Relaxed point defects in IrAlCl6 (Fdd2)

Each is one defect in a periodic cell, named by the atoms that it adds and removes. Nearby atoms may have rearranged, and its site needn't be the most stable one. Unless it was free, the lattice is the bulk crystal's, which may come from another functional.

Cl in place of one Ir atom (Al6Cl37Ir5, charge -3, atomic moments summing to 0.9 μB), loosely relaxed in r2SCAN+rVV10:
48
Lattice="0 -9.7931 0 0 -4.8965 10.294 -10.4134 -4.8965 0" pbc="T T T"
Cl -8.453 -9.844 0.068
Cl -5.311 -9.842 0.092
Cl -8.394 -5.833 0.368
Ir -3.57 -4.962 1.671
Cl -0.214 -2.708 1.742
Cl -3.594 -2.625 1.657
Ir -6.91 -9.882 1.861
Cl -3.519 -7.316 1.852
Cl -7.052 -12.212 1.973
Cl -6.811 -7.568 1.982
Cl -0.158 -7.163 2.278
Al -1.796 -12.134 3.16
Cl -1.921 -9.978 3.151
Cl -5.245 -5.086 3.304
Cl -2.043 -4.739 3.391
Al -8.847 -12.375 3.529
Cl -8.534 -9.907 3.534
Cl -5.234 -9.735 3.48
Al -5.147 -7.405 3.486
Cl -8.691 -14.533 3.575
Cl -3.539 -12.174 4.958
Cl -0.308 -12.237 4.953
Cl -3.577 -7.383 5.137
Cl -6.758 -7.266 5.182
Cl -7.105 -12.195 5.274
Cl -10.277 -12.185 5.387
Ir -1.909 -12.217 6.64
Cl -1.854 -4.703 6.617
Cl -2.03 -9.814 6.779
Ir -5.159 -7.339 6.889
Cl -8.499 -14.619 7.026
Ir -8.654 -12.279 7.034
Cl -5.258 -9.69 6.958
Cl -5.176 -14.799 7.055
Cl -8.876 -9.951 7.305
Cl -0.239 -11.864 8.081
Cl -3.518 -12.14 8.36
Cl -6.805 -17.035 8.509
Cl -6.841 -12.455 8.543
Al -3.526 -9.847 8.523
Cl -3.499 -7.523 8.526
Cl -10.346 -12.344 8.64
Al -6.875 -14.726 8.667
Al -9.957 -10.099 9.389
Cl -1.584 -14.746 9.945
Cl -9.273 -17.874 9.965
Cl -5.126 -9.962 10.188
Cl -1.975 -9.864 10.225

Al in place of one Cl atom (Al7Cl35Ir6, charge +2), loosely relaxed in r2SCAN+rVV10:
48
Lattice="0 -9.7931 0 0 -4.8965 10.294 -10.4134 -4.8965 0" pbc="T T T"
Cl -8.968 -4.437 0.046
Cl -8.526 -9.908 0.058
Cl -5.344 -9.808 0.081
Cl -1.472 -5.358 0.193
Cl -3.519 -7.455 1.57
Al -1.178 -7.132 1.622
Ir -0.212 -9.306 1.688
Ir -3.328 -5.124 1.658
Cl -3.163 -2.775 1.743
Ir -6.953 -9.814 1.787
Cl -7.001 -12.152 1.945
Cl -6.888 -7.456 1.852
Cl -10.376 -7.098 1.851
Cl -5.099 -5.1 3.199
Cl -8.914 -14.322 3.337
Al -1.607 -11.946 3.327
Cl -1.852 -9.732 3.341
Cl -1.636 -5.568 3.262
Cl -8.673 -9.985 3.381
Cl -5.31 -9.641 3.445
Al -5.41 -7.362 3.581
Al -8.393 -12.2 3.765
Cl -3.224 -12.362 4.924
Cl -0.143 -2.531 5.021
Cl -3.708 -7.375 5.108
Cl -6.924 -7.144 5.224
Cl -10.158 -12.115 5.257
Cl -6.897 -12.311 5.371
Ir -1.732 -12.261 6.741
Cl -5.342 -9.69 6.837
Cl -1.842 -9.902 6.878
Ir -5.259 -7.322 6.887
Cl -1.625 -4.811 6.901
Ir -8.598 -12.194 7.032
Cl -5.21 -14.785 7.08
Cl -8.616 -14.542 7.093
Cl -8.638 -9.842 7.08
Al -3.658 -9.847 8.25
Cl -3.443 -12.108 8.349
Cl -0.058 -12.295 8.36
Cl -3.468 -7.567 8.425
Cl -6.881 -17.013 8.562
Cl -10.308 -12.019 8.62
Al -10.403 -9.708 8.558
Al -6.921 -14.697 8.668
Cl -6.963 -12.368 8.689
Cl -1.678 -14.619 10.2
Cl -4.888 -9.845 10.204

Al in place of one Cl atom (Al7Cl35Ir6, charge +4), loosely relaxed in r2SCAN+rVV10:
48
Lattice="0 -9.7931 0 0 -4.8965 10.294 -10.4134 -4.8965 0" pbc="T T T"
Cl -8.689 -9.888 0.046
Al -8.713 -7.671 0.065
Cl -7.083 -7.348 1.573
Cl -10.259 -7.136 1.62
Ir -6.977 -9.736 1.723
Ir -3.479 -4.875 1.697
Ir -10.325 -14.547 1.769
Cl -3.572 -7.22 1.806
Cl -3.377 -2.526 1.764
Cl -10.328 -12.261 1.888
Cl -6.939 -12.054 1.922
Cl -1.697 -9.94 3.125
Cl -5.257 -9.548 3.276
Cl -5.152 -5.019 3.339
Cl -1.78 -4.721 3.321
Cl -8.669 -14.478 3.354
Cl -8.611 -9.813 3.407
Al -1.988 -12.286 3.542
Al -8.622 -12.119 3.526
Al -4.939 -7.265 3.623
Cl -0.25 -12.182 5.018
Cl -6.705 -7.256 5.075
Cl -10.234 -12.158 5.192
Cl -7.08 -12.161 5.242
Cl -3.487 -12.024 5.154
Cl -3.441 -7.396 5.241
Ir -1.821 -12.125 6.801
Cl -1.858 -4.744 6.799
Cl -5.149 -14.722 6.898
Ir -8.684 -12.176 6.936
Ir -5.143 -7.325 6.863
Cl -8.529 -14.521 7.003
Cl -1.795 -9.81 6.956
Cl -5.159 -9.65 6.972
Cl -8.813 -9.829 7.165
Al -0.304 -4.586 8.292
Al -6.754 -14.867 8.393
Cl -0.053 -12.191 8.392
Cl -6.909 -7.274 8.45
Cl -3.454 -12.056 8.473
Cl -3.509 -7.425 8.536
Al -3.483 -9.74 8.591
Cl -7.136 -12.208 8.701
Cl -10.268 -12.146 8.682
Cl -5.444 -14.611 10.217
Cl -1.419 -14.594 10.212
Cl -5.075 -9.805 10.277
Cl -1.882 -9.735 10.271

Al in place of one Cl atom (Al7Cl35Ir6, charge -2), loosely relaxed in r2SCAN+rVV10:
48
Lattice="0 -9.7931 0 0 -4.8965 10.294 -10.4134 -4.8965 0" pbc="T T T"
Cl -1.394 -9.899 0.006
Al -8.444 -4.893 0.628
Cl -7.15 -6.7 1.538
Cl -7.332 -12.87 1.576
Ir -6.925 -9.775 1.597
Cl -3.685 -7.184 1.676
Ir -3.52 -4.831 1.674
Cl -3.501 -12.296 1.882
Ir -0.004 -9.841 1.901
Cl -0.117 -7.5 1.937
Cl -0.109 -2.389 2.007
Cl -8.617 -10.029 3.174
Cl -5.343 -9.521 3.239
Al -5.429 -7.273 3.199
Cl -5.154 -4.951 3.349
Cl -1.865 -4.776 3.328
Al -8.749 -12.291 3.373
Al -1.834 -12.203 3.531
Cl -2.087 -10.02 3.617
Cl -9.011 -14.575 3.748
Cl -7.057 -12.264 4.985
Cl -3.683 -7.349 4.953
Cl -6.861 -7.244 5.03
Cl -10.262 -12.03 5.178
Cl -0.168 -2.594 5.17
Cl -3.346 -12.426 5.317
Ir -5.199 -7.34 6.727
Ir -8.577 -12.191 6.805
Cl -5.245 -14.794 6.874
Cl -8.565 -14.55 6.928
Cl -8.569 -9.848 6.875
Cl -5.076 -9.705 6.854
Ir -1.655 -12.285 6.966
Cl -1.715 -9.911 6.97
Cl -1.503 -4.81 7.139
Cl -3.462 -7.438 8.319
Cl -6.852 -12.361 8.384
Cl -6.835 -7.219 8.415
Cl -10.319 -17.202 8.538
Cl -10.159 -12.097 8.527
Al -3.411 -9.751 8.494
Al -6.89 -14.684 8.562
Cl -3.338 -12.074 8.6
Al -9.993 -9.745 8.794
Cl -5.029 -9.702 10.149
Cl -8.486 -14.794 10.166
Cl -5.318 -14.578 10.198
Cl -1.894 -9.612 10.26

Al in place of one Cl atom (Al7Cl35Ir6, charge -4, atomic moments summing to 1.8 μB), loosely relaxed in r2SCAN+rVV10:
48
Lattice="0 -9.7931 0 0 -4.8965 10.294 -10.4134 -4.8965 0" pbc="T T T"
Cl -1.698 -9.857 0.147
Cl -2.064 -4.68 0.125
Ir -6.841 -9.872 1.317
Cl -6.969 -12.21 1.439
Ir -10.396 -14.73 1.74
Cl -10.286 -12.394 1.734
Cl -6.77 -7.541 1.706
Cl -3.464 -7.208 1.882
Ir -3.576 -4.856 1.873
Cl -0.075 -2.371 1.917
Cl -3.472 -12.291 2.072
Cl -8.602 -9.963 2.892
Cl -8.58 -14.587 3.225
Al -8.447 -12.229 3.252
Al -5.157 -7.445 3.42
Cl -5.267 -5.134 3.435
Cl -1.58 -9.888 3.456
Cl -5.024 -9.624 3.491
Al -1.708 -12.26 3.593
Cl -1.605 -4.691 3.637
Cl -6.797 -12.184 4.705
Cl -10.053 -12.24 4.944
Cl -6.789 -7.358 5.117
Cl -0.038 -12.203 5.223
Cl -3.584 -7.283 5.208
Cl -3.241 -11.992 5.257
Cl -8.425 -14.709 6.839
Ir -8.646 -12.408 6.823
Cl -5.187 -14.723 6.853
Ir -1.641 -12.201 6.943
Cl -5.051 -9.625 6.931
Ir -5.229 -7.239 6.881
Cl -8.8 -10.043 6.997
Cl -1.794 -5.006 7.046
Cl -1.589 -9.317 7.299
Al -0.009 -7.812 8.336
Cl -6.949 -16.936 8.508
Cl -7.059 -12.479 8.529
Cl -3.344 -11.941 8.54
Cl -0.023 -12.613 8.584
Cl -3.685 -7.34 8.644
Al -0.186 -5.238 8.577
Al -3.581 -9.661 8.708
Al -7.286 -14.671 9.187
Cl -9.566 -14.282 9.758
Cl -5.064 -14.598 10.14
Cl -5.301 -9.859 10.114
Cl -8.878 -9.964 10.259

Al in place of one Cl atom (Al7Cl35Ir6, charge +1, atomic moments summing to 0.9 μB), loosely relaxed in r2SCAN+rVV10:
48
Lattice="0 -9.7931 0 0 -4.8965 10.294 -10.4134 -4.8965 0" pbc="T T T"
Cl -8.509 -9.955 0.064
Cl -5.324 -9.869 0.082
Cl -8.994 -4.384 0.073
Cl -1.48 -5.36 0.211
Cl -3.591 -7.425 1.604
Ir -0.263 -9.261 1.685
Al -1.249 -7.074 1.68
Ir -3.372 -5.075 1.66
Cl -3.192 -2.722 1.734
Ir -6.93 -9.819 1.79
Cl -6.893 -7.463 1.818
Cl -10.381 -7.134 1.865
Cl -6.988 -12.153 1.992
Cl -5.163 -5.057 3.183
Cl -8.98 -14.263 3.349
Al -1.642 -11.962 3.29
Cl -1.878 -9.736 3.342
Cl -8.61 -9.95 3.421
Cl -5.284 -9.616 3.429
Cl -1.382 -5.707 3.383
Al -5.347 -7.306 3.496
Al -8.395 -12.164 3.807
Cl -3.231 -12.39 4.924
Cl -0.168 -2.52 5.011
Cl -3.683 -7.315 5.075
Cl -6.893 -7.141 5.159
Cl -6.882 -12.333 5.399
Cl -10.102 -12.089 5.357
Ir -1.745 -12.271 6.743
Cl -5.302 -9.686 6.679
Ir -5.244 -7.325 6.834
Cl -1.881 -9.922 6.895
Cl -1.595 -4.826 6.898
Cl -5.201 -14.795 7.079
Cl -8.603 -14.556 7.11
Ir -8.555 -12.209 7.09
Cl -8.59 -9.855 7.147
Cl -0.062 -12.296 8.35
Cl -3.457 -12.135 8.342
Al -3.754 -9.869 8.254
Cl -3.47 -7.578 8.388
Cl -6.877 -17.037 8.51
Al -10.399 -9.701 8.58
Al -6.903 -14.735 8.678
Cl -6.91 -12.423 8.732
Cl -10.269 -12.017 8.676
Cl -5.087 -9.862 9.996
Cl -1.696 -14.608 10.186

Al in place of one Cl atom (Al7Cl35Ir6, charge +3, atomic moments summing to 0.8 μB), loosely relaxed in r2SCAN+rVV10:
48
Lattice="0 -9.7931 0 0 -4.8965 10.294 -10.4134 -4.8965 0" pbc="T T T"
Cl -1.902 -4.83 0.026
Al -8.81 -7.17 0.149
Cl -5.087 -4.921 0.053
Ir -10.104 -14.812 1.511
Cl -10.099 -12.501 1.588
Cl -7.1 -7.337 1.626
Ir -6.97 -9.696 1.697
Cl -10.363 -7.388 1.692
Cl -6.836 -12.028 1.846
Ir -3.479 -4.854 1.768
Cl -3.42 -2.505 1.817
Cl -3.529 -7.203 1.896
Cl -1.633 -9.957 3.132
Cl -8.524 -14.606 3.201
Cl -8.651 -9.935 3.321
Cl -5.276 -9.537 3.308
Al -8.564 -12.262 3.373
Cl -5.127 -5.018 3.426
Cl -1.796 -4.65 3.385
Al -1.987 -12.156 3.573
Al -4.933 -7.273 3.683
Cl -10.194 -12.286 5.053
Cl -0.256 -12.171 5.087
Cl -6.719 -7.247 5.123
Cl -7.083 -12.215 5.171
Cl -3.504 -12.007 5.2
Cl -3.466 -7.405 5.322
Ir -1.84 -12.137 6.846
Cl -1.897 -4.745 6.786
Ir -8.696 -12.168 6.862
Ir -5.184 -7.294 6.936
Cl -5.219 -14.695 6.985
Cl -8.547 -14.508 6.982
Cl -8.862 -9.81 7.003
Cl -1.812 -9.819 7.031
Cl -5.188 -9.622 7.043
Al -0.307 -4.679 8.255
Cl -0.08 -12.271 8.437
Cl -6.939 -16.996 8.526
Al -6.856 -14.765 8.505
Cl -3.474 -12.056 8.521
Cl -10.317 -12.098 8.569
Cl -3.552 -7.415 8.609
Cl -7.183 -12.067 8.663
Al -3.506 -9.74 8.654
Cl -1.404 -14.76 10.158
Cl -5.407 -14.482 10.231
Cl -8.611 -14.568 10.269

Al in place of one Cl atom (Al7Cl35Ir6, charge -1, atomic moments summing to 0.9 μB), loosely relaxed in r2SCAN+rVV10:
48
Lattice="0 -9.7931 0 0 -4.8965 10.294 -10.4134 -4.8965 0" pbc="T T T"
Al -8.451 -4.878 0.54
Cl -7.281 -12.741 1.616
Ir -7.004 -9.75 1.551
Cl -3.616 -7.183 1.732
Cl -7.059 -6.949 1.659
Ir -3.5 -4.825 1.687
Ir -10.363 -14.738 1.861
Cl -3.491 -12.291 1.865
Cl -0.087 -7.5 1.924
Cl -0.093 -2.382 1.988
Cl -8.666 -10.011 3.181
Cl -5.376 -9.504 3.207
Al -5.285 -7.226 3.323
Cl -1.847 -4.748 3.339
Al -8.778 -12.306 3.408
Cl -5.14 -4.932 3.362
Al -1.825 -12.174 3.526
Cl -2.07 -9.997 3.597
Cl -8.955 -14.589 3.704
Cl -7.075 -12.251 4.995
Cl -3.636 -7.36 5.008
Cl -6.815 -7.238 5.061
Cl -10.289 -12.058 5.175
Cl -0.167 -2.572 5.173
Cl -3.352 -12.386 5.303
Ir -8.603 -12.196 6.8
Ir -5.177 -7.338 6.767
Cl -5.228 -14.789 6.883
Cl -8.586 -14.558 6.899
Cl -8.606 -9.856 6.867
Cl -5.074 -9.699 6.877
Ir -1.674 -12.282 6.954
Cl -1.715 -9.911 6.986
Cl -1.551 -4.816 7.093
Cl -6.848 -17.01 8.412
Cl -6.88 -12.362 8.38
Cl -3.462 -7.445 8.368
Cl -10.337 -17.233 8.529
Al -6.913 -14.684 8.496
Cl -10.185 -12.097 8.519
Al -3.409 -9.763 8.515
Cl -3.353 -12.082 8.592
Al -10.108 -9.759 8.707
Cl -8.547 -14.785 10.109
Cl -5.36 -14.585 10.176
Cl -5.033 -9.737 10.18
Cl -1.395 -14.797 10.284
Cl -1.885 -9.628 10.272

Al in place of one Cl atom (Al7Cl35Ir6, charge -3, atomic moments summing to 0.9 μB), loosely relaxed in r2SCAN+rVV10:
48
Lattice="0 -9.7931 0 0 -4.8965 10.294 -10.4134 -4.8965 0" pbc="T T T"
Cl -1.697 -9.825 0.118
Cl -5.089 -4.957 0.058
Cl -1.983 -4.726 0.157
Ir -6.85 -9.863 1.324
Cl -6.99 -12.198 1.436
Ir -10.409 -14.72 1.725
Cl -10.292 -12.391 1.726
Cl -6.763 -7.533 1.742
Ir -3.553 -4.866 1.845
Cl -3.449 -7.208 1.904
Cl -0.134 -2.372 1.888
Cl -3.524 -12.299 1.983
Cl -8.622 -9.957 2.894
Cl -8.607 -14.589 3.229
Al -8.456 -12.228 3.257
Cl -1.607 -9.873 3.439
Cl -5.24 -5.118 3.425
Al -1.765 -12.187 3.543
Cl -5.021 -9.637 3.522
Al -5.181 -7.471 3.469
Cl -1.875 -4.725 3.48
Cl -6.797 -12.198 4.699
Cl -10.056 -12.221 4.952
Cl -0.116 -2.57 5.133
Cl -3.291 -12.014 5.216
Cl -6.783 -7.337 5.155
Cl -3.596 -7.303 5.235
Cl -8.423 -14.7 6.843
Ir -8.623 -12.39 6.817
Cl -5.195 -14.734 6.9
Ir -1.672 -12.244 6.889
Ir -5.229 -7.247 6.927
Cl -8.776 -10.028 6.99
Cl -1.789 -5.033 7
Cl -5.091 -9.636 7.063
Cl -1.563 -9.323 7.297
Al -10.377 -12.677 8.346
Cl -6.94 -16.94 8.545
Cl -0.029 -12.598 8.519
Cl -7.025 -12.454 8.521
Cl -3.321 -11.931 8.537
Al -0.172 -5.211 8.549
Al -3.458 -9.654 8.663
Cl -3.665 -7.353 8.683
Al -7.236 -14.653 9.169
Cl -9.532 -14.242 9.766
Cl -5.047 -14.59 10.177
Cl -8.882 -9.94 10.255

Ir in place of one Cl atom (Al6Cl35Ir7, charge +2, atomic moments summing to 1.9 μB), loosely relaxed in r2SCAN+rVV10:
48
Lattice="0 -9.7931 0 0 -4.8965 10.294 -10.4134 -4.8965 0" pbc="T T T"
Cl -4.976 -4.865 0.043
Cl -1.522 -9.454 0.091
Cl -8.816 -4.663 0.075
Cl -7.576 -12.066 1.592
Ir -7.128 -9.755 1.632
Cl -3.708 -7.494 1.599
Ir -3.282 -5.212 1.635
Ir -10.359 -14.216 1.782
Cl -6.942 -7.426 1.787
Cl -3.173 -2.81 1.856
Cl -0.047 -2.158 1.854
Ir -9.935 -11.766 2.052
Cl -1.463 -5.871 2.996
Cl -8.893 -9.76 3.152
Cl -5.449 -9.784 3.296
Cl -4.952 -5.18 3.308
Al -1.664 -11.888 3.399
Cl -1.694 -9.615 3.373
Al -5.255 -7.468 3.388
Cl -8.736 -14.652 3.497
Al -8.947 -12.567 4.079
Cl -3.261 -12.249 5.012
Cl -3.668 -7.567 5.076
Cl -6.83 -7.319 5.091
Cl -0.182 -2.566 5.051
Cl -7.152 -12.129 5.21
Cl -0.09 -7.284 5.539
Ir -1.746 -12.24 6.811
Ir -5.234 -7.375 6.821
Cl -5.257 -14.805 6.905
Cl -1.826 -9.897 6.878
Cl -8.656 -14.518 7.001
Cl -5.221 -9.717 6.989
Ir -8.692 -12.164 7.055
Cl -8.698 -9.823 7.1
Cl -1.695 -4.792 7.053
Cl -6.928 -16.987 8.445
Cl -0.025 -12.264 8.421
Cl -3.46 -12.117 8.41
Cl -3.513 -7.49 8.434
Al -6.911 -14.684 8.512
Cl -6.893 -12.344 8.523
Al -3.487 -9.8 8.513
Al 0 -4.762 8.611
Cl -10.308 -11.986 8.738
Cl -1.8 -9.904 10.137
Cl -8.641 -14.571 10.155
Cl -5.444 -14.727 10.29

Ir in place of one Cl atom (Al6Cl35Ir7, charge +4), loosely relaxed in r2SCAN+rVV10:
48
Lattice="0 -9.7931 0 0 -4.8965 10.294 -10.4134 -4.8965 0" pbc="T T T"
Cl -8.961 -4.505 0.045
Cl -8.537 -9.867 0.083
Cl -5.353 -9.846 0.111
Cl -1.443 -5.26 0.167
Cl -3.582 -7.483 1.428
Ir -1.263 -7.255 1.444
Ir -0.173 -9.396 1.645
Ir -3.306 -5.168 1.63
Ir -6.959 -9.786 1.793
Cl -6.794 -7.452 1.823
Cl -3.114 -2.83 1.775
Cl -10.387 -6.939 1.859
Cl -7.073 -12.107 1.953
Cl -1.59 -5.748 3.181
Cl -5.052 -5.12 3.191
Cl -8.937 -14.268 3.318
Cl -1.857 -9.707 3.332
Al -1.667 -11.931 3.42
Cl -8.678 -9.897 3.401
Cl -5.313 -9.632 3.456
Al -5.455 -7.367 3.682
Al -8.406 -12.103 3.813
Cl -3.266 -12.309 4.978
Cl -0.16 -2.554 5.015
Cl -3.711 -7.365 5.125
Cl -10.163 -12.102 5.279
Cl -6.971 -7.127 5.267
Cl -6.9 -12.331 5.381
Ir -1.735 -12.249 6.764
Cl -5.342 -9.682 6.85
Cl -1.799 -9.894 6.891
Ir -5.267 -7.313 6.907
Cl -1.662 -4.803 6.875
Ir -8.591 -12.203 7.043
Cl -5.217 -14.777 7.097
Cl -8.638 -14.544 7.11
Cl -8.613 -9.845 7.07
Al -3.636 -9.814 8.226
Cl -0.051 -12.314 8.375
Cl -3.424 -12.08 8.375
Cl -3.456 -7.539 8.411
Al -10.404 -9.732 8.452
Cl -6.882 -17.014 8.586
Cl -10.31 -12.018 8.62
Al -6.931 -14.696 8.659
Cl -6.96 -12.371 8.698
Cl -1.689 -14.618 10.154
Cl -4.865 -9.789 10.212

Ir in place of one Cl atom (Al6Cl35Ir7, charge -2, atomic moments summing to 1.9 μB), loosely relaxed in r2SCAN+rVV10:
48
Lattice="0 -9.7931 0 0 -4.8965 10.294 -10.4134 -4.8965 0" pbc="T T T"
Cl -1.691 -9.739 0.118
Cl -1.767 -4.91 0.106
Ir -10.405 -14.678 1.726
Cl -6.957 -12.133 1.724
Ir -6.917 -9.782 1.667
Cl -6.849 -7.429 1.715
Cl -10.277 -12.338 1.804
Ir -3.43 -4.869 1.775
Cl -0.073 -2.344 1.839
Cl -3.508 -7.209 1.859
Cl -3.388 -2.51 1.871
Cl -8.637 -14.582 3.272
Cl -8.591 -9.929 3.311
Cl -5.214 -9.634 3.288
Cl -5.177 -4.988 3.339
Al -8.555 -12.264 3.442
Cl -1.624 -9.88 3.422
Cl -1.789 -4.73 3.444
Al -1.716 -12.193 3.48
Al -5.26 -7.315 3.463
Cl -6.931 -7.292 4.941
Cl -6.951 -12.3 4.981
Cl -10.236 -12.247 5.02
Cl -3.311 -12.044 5.144
Cl -3.644 -7.348 5.115
Cl -0.13 -2.513 5.149
Ir -8.845 -12.34 6.915
Ir -1.721 -12.212 6.886
Ir -5.194 -7.279 6.895
Cl -1.837 -4.758 6.922
Cl -8.685 -14.692 6.968
Cl -5.324 -14.721 6.952
Cl -8.833 -9.997 6.962
Cl -1.606 -9.824 7.068
Cl -5.018 -9.622 7.06
Ir -0.564 -7.522 8.247
Cl -6.875 -17.007 8.525
Al -6.997 -14.71 8.526
Cl -0.067 -12.517 8.501
Cl -7.158 -12.403 8.524
Cl -3.387 -12.031 8.53
Al -0.175 -5.215 8.529
Al -3.329 -9.711 8.617
Cl -2.978 -7.455 8.661
Cl -5.355 -14.614 10.208
Cl -8.9 -9.848 10.237
Cl -8.55 -14.758 10.275
Cl -4.954 -9.738 10.283

Ir in place of one Cl atom (Al6Cl35Ir7, charge -4), loosely relaxed in r2SCAN+rVV10:
48
Lattice="0 -9.7931 0 0 -4.8965 10.294 -10.4134 -4.8965 0" pbc="T T T"
Cl -8.923 -4.99 0.012
Cl -1.724 -9.819 0.093
Ir -6.961 -9.813 1.62
Cl -7.014 -12.174 1.7
Cl -6.936 -7.464 1.658
Cl -10.357 -12.346 1.832
Ir -0.044 -9.801 1.784
Ir -3.411 -4.825 1.797
Cl -3.384 -12.27 1.949
Cl -3.615 -7.158 1.865
Cl -0.058 -2.357 1.941
Cl -8.674 -9.946 3.238
Cl -5.251 -9.636 3.225
Cl -8.682 -14.566 3.35
Al -8.604 -12.264 3.439
Al -5.386 -7.254 3.447
Al -1.749 -12.251 3.529
Cl -1.663 -9.907 3.49
Cl -5.576 -5.061 3.492
Cl -1.798 -4.745 3.478
Cl -7.063 -7.543 4.935
Cl -10.264 -12.212 5.049
Cl -6.971 -12.179 4.952
Cl -3.735 -7.362 5.056
Cl -3.309 -12.106 5.233
Cl -0.124 -2.555 5.183
Cl -5.318 -14.753 6.935
Cl -8.618 -14.705 6.873
Ir -8.835 -12.34 6.895
Ir -1.674 -12.228 6.95
Ir -5.213 -7.315 6.891
Cl -1.535 -9.854 7.001
Cl -4.986 -9.656 7.044
Cl -1.798 -4.8 7.024
Cl -8.875 -10.019 7.055
Cl -3.013 -7.385 8.215
Ir -0.459 -7.803 8.389
Cl -6.878 -17.027 8.528
Al -6.988 -14.736 8.486
Cl -7.118 -12.43 8.489
Cl -0.015 -12.49 8.56
Al -3.255 -9.595 8.626
Al -0.197 -5.467 8.639
Cl -3.253 -11.937 8.666
Cl -1.535 -9.196 10.08
Cl -8.579 -14.772 10.201
Cl -5.363 -14.643 10.182
Cl -4.864 -9.615 10.252

Ir in place of one Cl atom (Al6Cl35Ir7, charge +3, atomic moments summing to 0.9 μB), loosely relaxed in r2SCAN+rVV10:
48
Lattice="0 -9.7931 0 0 -4.8965 10.294 -10.4134 -4.8965 0" pbc="T T T"
Cl -8.557 -9.883 0.056
Cl -5.38 -9.833 0.1
Cl -8.904 -4.511 0.053
Cl -1.513 -5.425 0.156
Ir -1.377 -7.405 1.421
Cl -3.85 -7.454 1.535
Ir -3.341 -5.172 1.634
Ir -0.082 -9.501 1.704
Ir -6.997 -9.793 1.795
Cl -3.066 -2.831 1.755
Cl -7.062 -12.128 1.947
Cl -6.967 -7.439 1.872
Cl -10.341 -7.044 1.9
Cl -1.595 -5.797 3.132
Cl -5.087 -5.069 3.198
Cl -8.858 -14.342 3.374
Al -1.632 -11.98 3.412
Cl -8.702 -9.941 3.404
Cl -1.788 -9.747 3.379
Cl -5.357 -9.641 3.464
Al -5.422 -7.353 3.572
Al -8.413 -12.145 3.781
Cl -3.241 -12.359 4.974
Cl -0.138 -2.572 5.037
Cl -3.712 -7.352 5.093
Cl -6.923 -7.114 5.225
Cl -10.162 -12.11 5.27
Cl -6.911 -12.321 5.377
Ir -1.719 -12.242 6.767
Cl -5.318 -9.671 6.816
Cl -1.819 -9.888 6.889
Ir -5.256 -7.301 6.879
Cl -1.61 -4.79 6.944
Ir -8.589 -12.173 7.039
Cl -8.553 -9.813 7.026
Cl -5.221 -14.767 7.087
Cl -8.641 -14.511 7.108
Al -3.654 -9.809 8.243
Cl -10.389 -17.147 8.326
Cl -3.448 -12.085 8.354
Al -10.28 -9.64 8.437
Cl -3.448 -7.535 8.405
Cl -6.883 -17.002 8.554
Cl -10.309 -11.928 8.647
Al -6.937 -14.686 8.671
Cl -6.953 -12.353 8.694
Cl -4.899 -9.767 10.198
Cl -1.657 -14.273 10.265

Ir in place of one Cl atom (Al6Cl35Ir7, charge +1, atomic moments summing to 0.9 μB), loosely relaxed in r2SCAN+rVV10:
48
Lattice="0 -9.7931 0 0 -4.8965 10.294 -10.4134 -4.8965 0" pbc="T T T"
Cl -4.982 -4.883 0.026
Cl -1.5 -9.462 0.103
Cl -8.789 -4.618 0.059
Cl -7.617 -12.023 1.561
Ir -7.11 -9.728 1.606
Cl -3.662 -7.5 1.624
Ir -3.297 -5.199 1.654
Ir -10.329 -14.268 1.811
Cl -6.903 -7.391 1.767
Cl -0.06 -2.187 1.837
Cl -3.194 -2.804 1.862
Ir -9.949 -11.679 2.099
Cl -1.472 -5.795 3.041
Cl -8.875 -9.707 3.11
Cl -5.446 -9.792 3.283
Cl -4.952 -5.19 3.329
Al -1.652 -11.891 3.39
Cl -1.677 -9.641 3.4
Al -5.24 -7.479 3.373
Cl -8.725 -14.698 3.521
Al -9.092 -12.618 4.046
Cl -3.243 -12.285 5.021
Cl -3.664 -7.593 5.076
Cl -6.819 -7.339 5.086
Cl -0.181 -2.578 5.062
Cl -7.256 -12.129 5.159
Cl -0.158 -7.318 5.597
Ir -1.738 -12.25 6.829
Ir -5.228 -7.386 6.819
Cl -5.254 -14.816 6.879
Cl -1.836 -9.908 6.883
Cl -8.656 -14.52 6.987
Cl -5.217 -9.729 6.985
Ir -8.716 -12.165 7.052
Cl -8.721 -9.822 7.085
Cl -1.673 -4.797 7.075
Cl -6.924 -16.983 8.434
Cl -0.018 -12.25 8.429
Cl -3.456 -12.128 8.421
Cl -3.504 -7.497 8.432
Al -6.903 -14.671 8.501
Cl -6.866 -12.333 8.46
Al -3.487 -9.811 8.532
Al -10.387 -9.648 8.669
Cl -10.294 -11.984 8.772
Cl -8.604 -14.531 10.114
Cl -1.802 -9.908 10.152
Cl -5.418 -14.716 10.254

Ir in place of one Cl atom (Al6Cl35Ir7, charge -1, atomic moments summing to 1 μB), loosely relaxed in r2SCAN+rVV10:
48
Lattice="0 -9.7931 0 0 -4.8965 10.294 -10.4134 -4.8965 0" pbc="T T T"
Cl -1.667 -9.776 0.134
Ir -6.911 -9.796 1.687
Ir -3.414 -4.812 1.685
Ir -10.397 -14.678 1.769
Cl -10.288 -12.331 1.84
Cl -6.95 -12.142 1.781
Cl -6.864 -7.435 1.787
Cl -3.468 -7.172 1.767
Cl -3.399 -12.263 1.863
Cl -0.04 -2.335 1.88
Cl -8.65 -14.576 3.338
Cl -8.571 -9.917 3.346
Cl -5.188 -9.617 3.289
Cl -5.142 -5.008 3.302
Al -5.161 -7.306 3.368
Cl -1.772 -4.726 3.352
Al -8.583 -12.254 3.48
Al -1.713 -12.202 3.487
Cl -1.63 -9.891 3.452
Cl -6.997 -12.289 5.061
Cl -10.263 -12.221 5.067
Cl -3.322 -12.135 5.141
Cl -6.735 -7.286 5.105
Cl -3.57 -7.334 5.075
Cl -0.137 -2.553 5.174
Ir -5.14 -7.299 6.825
Cl -5.289 -14.745 6.941
Ir -8.85 -12.342 6.931
Ir -1.737 -12.233 6.896
Cl -5.063 -9.651 6.926
Cl -8.674 -14.704 6.969
Cl -8.844 -10.005 7.021
Cl -1.678 -9.843 7.008
Cl -1.803 -4.78 6.994
Ir -0.475 -7.601 8.376
Cl -6.839 -7.242 8.449
Al -7.001 -14.712 8.54
Cl -0.091 -12.482 8.53
Cl -7.137 -12.421 8.538
Cl -3.401 -12.028 8.548
Al -3.413 -9.743 8.548
Cl -3.415 -7.401 8.461
Al -0.14 -5.263 8.618
Cl -5.361 -14.64 10.213
Cl -4.998 -9.736 10.229
Cl -1.788 -9.497 10.225
Cl -8.538 -14.822 10.287
Cl -8.873 -9.821 10.292
